Relaxed structures from a DFT study of SiC adsorbed on Ru/Si-terminated CsCl-type RuSi(110)

They can include metastable forms and reference structures, such as a clean host or a free molecule. Learned potentials proposed many of the starting structures, and made any amorphous part.

A slab (CRu32Si33), relaxed in rev-vdW-DF2 with the first 32 atoms held:
66
Lattice="10.1525 0 0 -3.3842 9.5719 0 0 0 22.5" pbc="T T F"
Ru 0.846 1.196 6
Si 3.384 1.196 6
Ru 5.922 1.196 6
Si 8.46 1.196 6
Si 0 3.59 6
Ru 2.538 3.59 6
Si 5.076 3.59 6
Ru 7.614 3.59 6
Ru -0.846 5.982 6
Si 1.692 5.982 6
Ru 4.23 5.982 6
Si 6.768 5.982 6
Si -1.692 8.375 6
Ru 0.846 8.375 6
Si 3.384 8.375 6
Ru 5.922 8.375 6
Si 0 0 8.072
Ru 2.538 0 8.072
Si 5.076 0 8.072
Ru 7.614 0 8.072
Ru -0.846 2.393 8.072
Si 1.692 2.393 8.072
Ru 4.23 2.393 8.072
Si 6.768 2.393 8.072
Si -1.692 4.786 8.072
Ru 0.846 4.786 8.072
Si 3.384 4.786 8.072
Ru 5.922 4.786 8.072
Ru -2.538 7.179 8.072
Si 0 7.179 8.072
Ru 2.538 7.179 8.072
Si 5.076 7.179 8.072
Ru 0.867 1.188 10.074
Ru 5.921 1.205 10.082
Ru 2.554 3.573 10.074
Si 5.068 3.579 10.149
Ru 7.617 3.606 10.146
Ru -0.86 5.976 10.146
Ru 4.223 5.988 10.092
Si -1.685 8.386 10.149
Ru 0.838 8.375 10.082
Ru 5.916 8.382 10.092
Si 3.386 1.195 10.185
Si 8.462 1.19 10.167
Si 0.027 3.571 10.171
Si 1.7 5.984 10.167
Si 6.765 5.984 10.182
Si 3.375 8.383 10.181
Ru 7.583 0.04 12.125
Ru -0.796 2.31 12.115
Ru 4.253 2.417 12.118
Ru 0.942 4.766 12.115
Ru 2.491 7.195 12.125
Ru -0.862 9.542 12.117
Si 5.054 0.014 12.228
Si 1.715 2.376 12.231
Ru 5.84 4.872 12.166
Ru 7.506 7.226 12.167
Si 6.794 2.454 12.26
Si 3.411 4.832 12.35
Si -0.048 7.134 12.261
Si 4.963 7.259 12.296
Si 6.733 9.531 12.349
Si -1.424 4.598 12.402
C 7.487 5.474 13.369
Si 6.278 6.332 14.394

A slab (CRu32Si33), relaxed in rev-vdW-DF2 with the first 32 atoms held:
66
Lattice="10.1525 0 0 -3.3842 9.5719 0 0 0 22.5" pbc="T T F"
Ru 0.846 1.196 6
Si 3.384 1.196 6
Ru 5.922 1.196 6
Si 8.46 1.196 6
Si 0 3.59 6
Ru 2.538 3.59 6
Si 5.076 3.59 6
Ru 7.614 3.59 6
Ru -0.846 5.982 6
Si 1.692 5.982 6
Ru 4.23 5.982 6
Si 6.768 5.982 6
Si -1.692 8.375 6
Ru 0.846 8.375 6
Si 3.384 8.375 6
Ru 5.922 8.375 6
Si 0 0 8.072
Ru 2.538 0 8.072
Si 5.076 0 8.072
Ru 7.614 0 8.072
Ru -0.846 2.393 8.072
Si 1.692 2.393 8.072
Ru 4.23 2.393 8.072
Si 6.768 2.393 8.072
Si -1.692 4.786 8.072
Ru 0.846 4.786 8.072
Si 3.384 4.786 8.072
Ru 5.922 4.786 8.072
Ru -2.538 7.179 8.072
Si 0 7.179 8.072
Ru 2.538 7.179 8.072
Si 5.076 7.179 8.072
Ru 0.849 1.197 10.084
Ru 5.928 1.181 10.098
Si 0.02 3.625 10.146
Ru 2.529 3.611 10.081
Ru 7.632 3.57 10.113
Ru -0.852 5.99 10.072
Ru 4.249 5.982 10.115
Ru 0.852 8.377 10.091
Ru 5.903 8.384 10.139
Si 3.365 1.183 10.155
Si 8.466 1.18 10.198
Si 5.057 3.609 10.177
Si 1.696 6 10.173
Si 6.776 5.967 10.197
Si -1.685 8.366 10.18
Si 3.376 8.375 10.194
Si 6.563 2.344 12.146
Ru -0.766 2.358 12.122
Ru 4.146 2.369 12.093
Ru 0.825 4.827 12.116
Ru -2.52 7.151 12.141
Ru 2.549 7.183 12.131
Ru -0.837 9.561 12.122
Ru 7.617 0.074 12.229
Ru 5.923 4.776 12.152
Si -3.328 9.561 12.238
Si 1.656 2.391 12.298
Si 3.391 4.78 12.264
Si 0.015 7.213 12.292
Si 5.066 7.163 12.279
Si 1.675 9.543 12.311
Si -1.636 4.842 12.427
C 7.682 3.4 13.333
Si 8.02 1.735 14.123

A slab (CRu32Si33), relaxed in rev-vdW-DF2 with the first 32 atoms held:
66
Lattice="10.1525 0 0 -3.3842 9.5719 0 0 0 22.5" pbc="T T F"
Ru 0.846 1.196 6
Si 3.384 1.196 6
Ru 5.922 1.196 6
Si 8.46 1.196 6
Si 0 3.59 6
Ru 2.538 3.59 6
Si 5.076 3.59 6
Ru 7.614 3.59 6
Ru -0.846 5.982 6
Si 1.692 5.982 6
Ru 4.23 5.982 6
Si 6.768 5.982 6
Si -1.692 8.375 6
Ru 0.846 8.375 6
Si 3.384 8.375 6
Ru 5.922 8.375 6
Si 0 0 8.072
Ru 2.538 0 8.072
Si 5.076 0 8.072
Ru 7.614 0 8.072
Ru -0.846 2.393 8.072
Si 1.692 2.393 8.072
Ru 4.23 2.393 8.072
Si 6.768 2.393 8.072
Si -1.692 4.786 8.072
Ru 0.846 4.786 8.072
Si 3.384 4.786 8.072
Ru 5.922 4.786 8.072
Ru -2.538 7.179 8.072
Si 0 7.179 8.072
Ru 2.538 7.179 8.072
Si 5.076 7.179 8.072
Ru 0.821 1.209 10.137
Ru 5.918 1.197 10.097
Ru 2.533 3.584 10.085
Ru 7.624 3.587 10.108
Ru -0.846 5.976 10.093
Ru 4.237 5.985 10.077
Ru 0.861 8.355 10.072
Si 3.4 1.205 10.155
Si 8.441 1.209 10.173
Si 0.007 3.603 10.153
Si 5.069 3.597 10.18
Si 1.691 5.971 10.182
Si 6.773 5.982 10.181
Si -1.656 8.346 10.17
Si 3.367 8.359 10.158
Ru 5.918 8.401 10.155
Ru 2.64 0.011 12.092
Ru 4.201 2.404 12.127
Ru 0.824 4.743 12.119
Ru 5.902 4.817 12.123
Ru -2.505 7.13 12.147
Ru 2.546 7.16 12.115
Ru 7.515 0.044 12.17
Ru 9.217 2.375 12.201
Si 6.668 2.465 12.225
Si 3.369 4.773 12.246
Si 0.015 7.178 12.249
Si -3.109 9.475 12.205
Si 5.097 0.003 12.345
Si 1.676 2.374 12.283
Si 8.443 4.736 12.329
Si 5.075 7.205 12.255
C 9.151 0.734 13.342
Si 5.571 8.766 14.317
